Relaxed crystal structures

Be2InSi2N5 (C2), relaxed in r2SCAN:
{"group": "I2", "cell": {"a": 6.583, "b": 4.273, "c": 6.784, "beta": 87.59}, "sites": [["In", "2a", 0, 0, 0], ["Si", "4c", 0.4079, -0.01, 0.1933], ["Be", "4c", 0.8039, 0.0041, 0.3966], ["N", "2b", 0.5, 0.2332, 0], ["N", "4c", 0.885, 0.2933, 0.2245], ["N", "4c", 0.7756, 0.7099, 0.8793]]}

InBN2 (I-42d), relaxed in r2SCAN:
{"group": "I-42d", "cell": {"a": 4.508, "c": 7.57}, "sites": [["In", "4a", 0, 0, 0], ["B", "4b", 0, 0, 0.5], ["N", "8d", 0.3524, 0.25, 0.125]]}

InGa4N5 (I-4), relaxed in r2SCAN:
{"group": "I-4", "cell": {"a": 7.255, "c": 4.604}, "sites": [["In", "2a", 0, 0, 0], ["Ga", "8g", 0.1959, 0.4014, -0.0013], ["N", "2c", 0, 0.5, 0.25], ["N", "8g", 0.2131, 0.8912, 0.2721]]}
